Relaxed point defects in Zr8CO3 (C2/m)

Each is one defect in a periodic cell, named by the atoms that it adds and removes. Nearby atoms may have rearranged, and its site needn't be the most stable one. Unless it was free, the lattice is the bulk crystal's, which may come from another functional.

One interstitial F atom (C6FO18Zr48), relaxed in PBEsol with the lattice free:
73
Lattice="10.3527 0 0.0014 -5.1764 9.839 -0.0007 0.0374 0 11.3716" pbc="T T T"
C 5.171 3.277 0.002
C -0.006 6.555 0.001
O 0 9.835 0
Zr 1.286 1.624 0.918
Zr 6.455 1.656 0.932
Zr 1.273 4.928 0.926
Zr 6.449 4.904 0.926
Zr -3.89 8.208 0.917
Zr 1.278 8.176 0.931
Zr 3.902 9.835 1.703
Zr -1.301 3.268 1.9
Zr 3.896 3.269 1.875
Zr -1.28 6.563 1.875
Zr 3.875 6.564 1.901
Zr -1.328 9.835 1.887
O 0 4.926 2.835
O 5.177 4.906 2.836
O -0.029 8.217 2.85
O -0.017 1.603 2.853
O 5.148 1.615 2.85
O 5.16 8.228 2.854
Zr 1.288 3.287 3.792
Zr 6.478 3.28 3.776
Zr 6.464 6.545 3.792
Zr 1.302 6.552 3.775
Zr -3.845 9.835 3.774
Zr 1.243 9.835 3.807
F 3.38 9.835 3.794
Zr 3.882 1.618 4.754
Zr 9.067 1.808 4.828
Zr -1.253 4.928 4.751
Zr 3.924 4.904 4.752
Zr 3.891 8.023 4.827
Zr -1.294 8.214 4.753
O 5.175 9.835 5.64
C 0.056 3.341 5.712
O 5.202 3.257 5.684
C 5.232 6.491 5.713
O 0.026 6.575 5.684
C -0.005 9.835 5.667
Zr 6.474 1.612 6.63
Zr 1.309 1.66 6.611
Zr 1.349 4.929 6.617
Zr 6.526 4.903 6.618
Zr -3.867 8.172 6.61
Zr 1.297 8.22 6.63
Zr -1.225 3.3 7.575
Zr 3.907 3.261 7.593
Zr 3.951 6.532 7.576
Zr -1.27 6.571 7.592
Zr -1.259 9.835 7.558
Zr 3.898 9.835 7.555
O 0.041 1.646 8.514
O 5.207 1.622 8.533
O 0.044 4.933 8.528
O 5.221 4.899 8.529
O 0.031 8.21 8.533
O 5.217 8.186 8.515
Zr 1.349 3.284 9.461
Zr 6.489 3.268 9.499
Zr 6.525 6.548 9.462
Zr 1.312 6.564 9.499
Zr -3.845 9.835 9.452
Zr 1.348 9.835 9.487
Zr 9.117 1.626 10.407
Zr 3.926 1.653 10.434
Zr -1.254 4.941 10.432
Zr 3.923 4.89 10.433
Zr -1.25 8.179 10.434
Zr 3.94 8.206 10.406
C -5.108 9.835 11.285
O 0.039 3.281 11.352
O 5.215 6.551 11.353
